Relaxed crystal structures

In2Ge2S3 (P-3m1), relaxed in r2SCAN+rVV10:
{"group": "P-3m1", "cell": {"a": 3.851, "c": 13.3}, "sites": [["In", "2d", "1/3", "2/3", 0.1311], ["Ge", "2d", "1/3", "2/3", 0.5306], ["S", "1a", 0, 0, 0], ["S", "2d", "1/3", "2/3", 0.7768]]}

In2Ge2S3 (R3m), relaxed in r2SCAN+rVV10:
{"group": "R3m", "cell": {"a": 3.92, "c": 37.378}, "sites": [["S", "3a", 0, 0, 0], ["In", "3a", 0, 0, 0.3629], ["Ge", "3a", 0, 0, 0.433], ["Ge", "3a", 0, 0, 0.7885], ["S", "3a", 0, 0, 0.8486], ["In", "3a", 0, 0, 0.224], ["S", "3a", 0, 0, 0.5895]]}

In2S3 (R3m), relaxed in r2SCAN+rVV10:
{"group": "R3m", "cell": {"a": 3.878, "c": 27.555}, "sites": [["S", "3a", 0, 0, 0], ["In", "3a", 0, 0, 0.7065], ["S", "3a", 0, 0, 0.7939], ["In", "3a", 0, 0, 0.5177], ["S", "3a", 0, 0, 0.2291]]}

In2Ge2S3 (P3m1), relaxed in r2SCAN+rVV10:
{"group": "P3m1", "cell": {"a": 3.921, "c": 136.498}, "sites": [["S", "1a", 0, 0, 0], ["In", "1b", "1/3", "2/3", 0.008], ["Ge", "1b", "1/3", "2/3", 0.0273], ["Ge", "1a", 0, 0, 0.0336], ["Ge", "1a", 0, 0, 0.0515], ["Ge", "1c", "2/3", "1/3", 0.0577], ["Ge", "1c", "2/3", "1/3", 0.0756], ["Ge", "1b", "1/3", "2/3", 0.0818], ["Ge", "1b", "1/3", "2/3", 0.0997], ["Ge", "1a", 0, 0, 0.1059], ["Ge", "1a", 0, 0, 0.1238], ["Ge", "1c", "2/3", "1/3", 0.13], ["Ge", "1c", "2/3", "1/3", 0.1479], ["Ge", "1b", "1/3", "2/3", 0.1541], ["Ge", "1b", "1/3", "2/3", 0.172], ["Ge", "1a", 0, 0, 0.1782], ["Ge", "1a", 0, 0, 0.1961], ["Ge", "1c", "2/3", "1/3", 0.2023], ["Ge", "1c", "2/3", "1/3", 0.2202], ["Ge", "1b", "1/3", "2/3", 0.2264], ["Ge", "1b", "1/3", "2/3", 0.2443], ["Ge", "1a", 0, 0, 0.2505], ["Ge", "1a", 0, 0, 0.2684], ["Ge", "1c", "2/3", "1/3", 0.2744], ["S", "1c", "2/3", "1/3", 0.2909], ["In", "1a", 0, 0, 0.3024], ["S", "1b", "1/3", "2/3", 0.3112], ["S", "1c", "2/3", "1/3", 0.3324], ["In", "1a", 0, 0, 0.3403], ["S", "1a", 0, 0, 0.3579], ["In", "1b", "1/3", "2/3", 0.3694], ["S", "1c", "2/3", "1/3", 0.3783], ["S", "1a", 0, 0, 0.3993], ["In", "1b", "1/3", "2/3", 0.4071], ["S", "1b", "1/3", "2/3", 0.4248], ["In", "1c", "2/3", "1/3", 0.4362], ["S", "1a", 0, 0, 0.4451], ["S", "1b", "1/3", "2/3", 0.4661], ["In", "1c", "2/3", "1/3", 0.4739], ["S", "1c", "2/3", "1/3", 0.4916], ["In", "1a", 0, 0, 0.503], ["S", "1b", "1/3", "2/3", 0.5119], ["S", "1c", "2/3", "1/3", 0.5328], ["In", "1a", 0, 0, 0.5407], ["S", "1a", 0, 0, 0.5583], ["In", "1b", "1/3", "2/3", 0.5698], ["S", "1c", "2/3", "1/3", 0.5786], ["S", "1a", 0, 0, 0.5996], ["In", "1b", "1/3", "2/3", 0.6074], ["S", "1b", "1/3", "2/3", 0.6251], ["In", "1c", "2/3", "1/3", 0.6365], ["S", "1a", 0, 0, 0.6454], ["S", "1b", "1/3", "2/3", 0.6663], ["In", "1c", "2/3", "1/3", 0.6742], ["S", "1c", "2/3", "1/3", 0.6918], ["In", "1a", 0, 0, 0.7033], ["S", "1b", "1/3", "2/3", 0.7121], ["S", "1c", "2/3", "1/3", 0.7331], ["In", "1a", 0, 0, 0.7409], ["S", "1a", 0, 0, 0.7586], ["In", "1b", "1/3", "2/3", 0.77], ["S", "1c", "2/3", "1/3", 0.7789], ["S", "1a", 0, 0, 0.7998], ["In", "1b", "1/3", "2/3", 0.8077], ["S", "1b", "1/3", "2/3", 0.8253], ["In", "1c", "2/3", "1/3", 0.8368], ["S", "1a", 0, 0, 0.8457], ["S", "1b", "1/3", "2/3", 0.8666], ["In", "1c", "2/3", "1/3", 0.8744], ["S", "1c", "2/3", "1/3", 0.8921], ["In", "1a", 0, 0, 0.9035], ["S", "1b", "1/3", "2/3", 0.9124], ["S", "1c", "2/3", "1/3", 0.9334], ["In", "1a", 0, 0, 0.9412], ["S", "1a", 0, 0, 0.9588], ["In", "1b", "1/3", "2/3", 0.9703], ["S", "1c", "2/3", "1/3", 0.9792]]}

In2Ge2S3 (I213), relaxed in r2SCAN+rVV10:
{"group": "I2_13", "cell": {"a": 9.275}, "sites": [["In", "8a", 0.2164, 0.2164, 0.2164], ["Ge", "8a", 0.9957, 0.9957, 0.9957], ["S", "12b", 0.9573, 0, 0.25]]}

In2Ge2S3 (Cm), relaxed in r2SCAN+rVV10:
{"group": "Cm", "cell": {"a": 11.648, "b": 3.523, "c": 10.389, "beta": 124.47}, "sites": [["S", "2a", 0, 0, 0], ["Ge", "2a", 0.9154, 0, 0.1584], ["Ge", "2a", 0.8039, 0, 0.7405], ["S", "2a", 0.5605, 0, 0.3321], ["S", "2a", 0.4015, 0, 0.667], ["In", "2a", 0.2699, 0, 0.3327], ["In", "2a", 0.1471, 0, 0.8669]]}

In2Ge2S3 (P2221), relaxed in r2SCAN+rVV10:
{"group": "P222_1", "cell": {"a": 10.534, "b": 5.871, "c": 5.642}, "sites": [["Ge", "2a", 0.8717, 0, 0], ["Ge", "2c", 0, 0.2392, 0.25], ["In", "2b", 0.1411, 0.5, 0], ["In", "2a", 0.3974, 0, 0], ["S", "2d", 0.5, 0.2802, 0.25], ["S", "4e", 0.2651, 0.7616, 0.2923]]}

In2Ge2S3 (P-3m1), relaxed in r2SCAN+rVV10:
{"group": "P-3m1", "cell": {"a": 3.931, "c": 25.023}, "sites": [["Ge", "2d", "1/3", "2/3", 0.017], ["In", "2d", "1/3", "2/3", 0.1217], ["S", "2c", 0, 0, 0.1663], ["S", "2d", "2/3", "1/3", 0.2842], ["In", "2c", 0, 0, 0.3309], ["S", "2d", "1/3", "2/3", 0.3951], ["Ge", "2d", "1/3", "2/3", 0.4842]]}

In2Ge2S3 (P3m1), relaxed in r2SCAN+rVV10:
{"group": "P3m1", "cell": {"a": 3.92, "c": 24.892}, "sites": [["S", "1a", 0, 0, 0], ["In", "1b", "1/3", "2/3", 0.0442], ["Ge", "1b", "1/3", "2/3", 0.1498], ["Ge", "1a", 0, 0, 0.1841], ["Ge", "1a", 0, 0, 0.2822], ["Ge", "1c", "2/3", "1/3", 0.3152], ["S", "1c", "2/3", "1/3", 0.4058], ["In", "1a", 0, 0, 0.4688], ["S", "1b", "1/3", "2/3", 0.5172], ["S", "1c", "2/3", "1/3", 0.6332], ["In", "1a", 0, 0, 0.6764], ["S", "1a", 0, 0, 0.7731], ["In", "1b", "1/3", "2/3", 0.8361], ["S", "1c", "2/3", "1/3", 0.8846]]}

In2Ge2S3 (R-3m), relaxed in r2SCAN+rVV10:
{"group": "R-3m", "cell": {"a": 3.924, "c": 150.413}, "sites": [["In", "6c", 0, 0, 0.0281], ["In", "6c", 0, 0, 0.0895], ["In", "6c", 0, 0, 0.2704], ["In", "6c", 0, 0, 0.4577], ["Ge", "6c", 0, 0, 0.1476], ["Ge", "6c", 0, 0, 0.1638], ["Ge", "6c", 0, 0, 0.336], ["Ge", "6c", 0, 0, 0.4752], ["S", "6c", 0, 0, 0.0557], ["S", "6c", 0, 0, 0.1171], ["S", "6c", 0, 0, 0.2544], ["S", "6c", 0, 0, 0.2974], ["S", "6c", 0, 0, 0.3508], ["S", "6c", 0, 0, 0.4307]]}
